Relaxed structures: Ag(111) on Li3PO4(010) (lithiophosphate structure)

The metal film is strained to fit the substrate, and the learned potential PET-MAD placed it. DFT then relaxed the substrate's upper half and the film's two nearest planes, with the rest of the film rigid.

The substrate's slab alone (48 Li, 64 O and 16 P atoms), relaxed in r2SCAN+rVV10:
128
Lattice="4.8141 0 0 0 24.2244 0 0 0 29.553" pbc="T T F"
O 1.936 1.28 5.5
O 1.937 4.775 5.501
O 1.936 7.336 5.5
O 1.937 10.831 5.501
O 1.936 13.392 5.5
O 1.937 16.888 5.501
O 1.936 19.448 5.5
O 1.937 22.944 5.501
Li 0.079 1.495 5.554
Li 0.078 4.559 5.559
Li 0.079 7.551 5.554
Li 0.078 10.615 5.559
Li 0.079 13.607 5.554
Li 0.078 16.672 5.559
Li 0.079 19.663 5.554
Li 0.078 22.728 5.559
P 2.44 0 6.186
O 3.994 0.001 6.161
P 2.44 6.056 6.186
O 3.994 6.057 6.161
P 2.44 12.112 6.186
O 3.994 12.113 6.161
P 2.44 18.168 6.186
O 3.994 18.169 6.161
Li 2.407 3.028 6.254
Li 2.407 9.084 6.254
Li 2.407 15.14 6.254
Li 2.407 21.197 6.254
O 4.375 3.027 6.551
O 4.375 9.084 6.551
O 4.375 15.14 6.551
O 4.375 21.196 6.551
O 1.975 -0.001 7.674
O 1.975 6.055 7.674
O 1.975 12.111 7.674
O 1.975 18.168 7.674
Li 0.003 0 7.948
Li 0.003 6.056 7.948
Li 0.003 12.112 7.948
Li 0.003 18.168 7.948
P 0.051 3.028 8.024
O 1.588 3.029 8.049
P 0.051 9.084 8.024
O 1.588 9.085 8.049
P 0.051 15.14 8.024
O 1.588 15.141 8.049
P 0.051 21.196 8.024
O 1.588 21.197 8.049
O 4.346 1.761 8.741
O 4.346 4.295 8.741
O 4.346 7.818 8.741
O 4.346 10.351 8.741
O 4.346 13.874 8.741
O 4.346 16.407 8.741
O 4.346 19.93 8.741
O 4.346 22.463 8.741
Li 2.415 1.497 8.813
Li 2.415 4.559 8.813
Li 2.415 7.553 8.813
Li 2.415 10.615 8.813
Li 2.415 13.609 8.813
Li 2.415 16.671 8.813
Li 2.415 19.665 8.813
Li 2.415 22.727 8.813
Li 0.008 1.531 10.603
Li 0.008 4.525 10.603
Li 0.008 7.587 10.603
Li 0.008 10.581 10.603
Li 0.008 13.643 10.603
Li 0.008 16.637 10.603
Li 0.008 19.699 10.603
Li 0.008 22.694 10.603
O 1.939 1.267 10.675
O 1.939 4.789 10.675
O 1.939 7.323 10.675
O 1.939 10.846 10.675
O 1.939 13.379 10.675
O 1.939 16.902 10.675
O 1.939 19.435 10.675
O 1.939 22.958 10.675
P 2.458 0 11.391
O 3.995 0.001 11.368
P 2.458 6.056 11.391
O 3.995 6.057 11.368
P 2.458 12.112 11.391
O 3.995 12.113 11.368
P 2.458 18.168 11.391
O 3.995 18.169 11.368
Li 2.405 3.027 11.466
Li 2.405 9.084 11.466
Li 2.405 15.14 11.466
Li 2.405 21.196 11.466
O 4.383 3.028 11.741
O 4.383 9.084 11.741
O 4.383 15.14 11.741
O 4.383 21.196 11.741
O 1.969 0 12.865
O 1.969 6.056 12.865
O 1.969 12.112 12.865
O 1.969 18.168 12.865
Li 0.001 0 13.162
P 0.032 3.029 13.229
Li 0.001 6.056 13.162
P 0.032 9.085 13.229
Li 0.001 12.112 13.162
P 0.032 15.141 13.229
Li 0.001 18.169 13.162
P 0.032 21.197 13.229
O 1.586 3.029 13.258
O 1.586 9.085 13.258
O 1.586 15.141 13.258
O 1.586 21.197 13.258
Li 2.484 1.532 13.862
O 4.341 1.748 13.915
O 4.34 4.309 13.914
Li 2.483 4.525 13.863
Li 2.484 7.588 13.862
O 4.341 7.805 13.915
O 4.34 10.365 13.914
Li 2.483 10.582 13.863
Li 2.484 13.644 13.862
O 4.341 13.861 13.915
O 4.34 16.421 13.914
Li 2.483 16.638 13.863
Li 2.484 19.7 13.862
O 4.341 19.917 13.915
O 4.34 22.477 13.914
Li 2.483 22.694 13.863

The strained film alone (72 Ag atoms), relaxed in r2SCAN+rVV10:
72
Lattice="4.8141 0 0 0 24.2244 0 0 0 29.553" pbc="T T F"
Ag 4.299 1.118 16.026
Ag 1.892 2.464 16.026
Ag 4.299 3.809 16.026
Ag 1.892 5.155 16.026
Ag 4.299 6.501 16.026
Ag 1.892 7.847 16.026
Ag 4.299 9.193 16.026
Ag 1.892 10.538 16.026
Ag 4.299 11.884 16.026
Ag 1.892 13.23 16.026
Ag 4.299 14.576 16.026
Ag 1.892 15.922 16.026
Ag 4.299 17.267 16.026
Ag 1.892 18.613 16.026
Ag 4.299 19.959 16.026
Ag 1.892 21.305 16.026
Ag 4.299 22.651 16.026
Ag 1.892 23.997 16.026
Ag 1.06 1.118 18.479
Ag 3.467 2.464 18.479
Ag 1.06 3.809 18.479
Ag 3.467 5.155 18.479
Ag 1.06 6.501 18.479
Ag 3.467 7.847 18.479
Ag 1.06 9.193 18.479
Ag 3.467 10.538 18.479
Ag 1.06 11.884 18.479
Ag 3.467 13.23 18.479
Ag 1.06 14.576 18.479
Ag 3.467 15.922 18.479
Ag 1.06 17.267 18.479
Ag 3.467 18.613 18.479
Ag 1.06 19.959 18.479
Ag 3.467 21.305 18.479
Ag 1.06 22.651 18.479
Ag 3.467 23.996 18.479
Ag 2.617 1.119 20.918
Ag 0.21 2.465 20.918
Ag 2.617 3.81 20.918
Ag 0.21 5.156 20.918
Ag 2.617 6.502 20.918
Ag 0.21 7.848 20.918
Ag 2.617 9.194 20.918
Ag 0.21 10.539 20.918
Ag 2.617 11.885 20.918
Ag 0.21 13.231 20.918
Ag 2.617 14.577 20.918
Ag 0.21 15.923 20.918
Ag 2.617 17.268 20.918
Ag 0.21 18.614 20.918
Ag 2.617 19.96 20.918
Ag 0.21 21.306 20.918
Ag 2.617 22.652 20.918
Ag 0.21 23.997 20.918
Ag 4.222 1.119 23.271
Ag 1.815 2.465 23.271
Ag 4.222 3.81 23.271
Ag 1.815 5.156 23.271
Ag 4.222 6.502 23.271
Ag 1.815 7.848 23.271
Ag 4.222 9.194 23.271
Ag 1.815 10.539 23.271
Ag 4.222 11.885 23.271
Ag 1.815 13.231 23.271
Ag 4.222 14.577 23.271
Ag 1.815 15.923 23.271
Ag 4.222 17.268 23.271
Ag 1.815 18.614 23.271
Ag 4.222 19.96 23.271
Ag 1.815 21.306 23.271
Ag 4.222 22.652 23.271
Ag 1.815 23.997 23.271
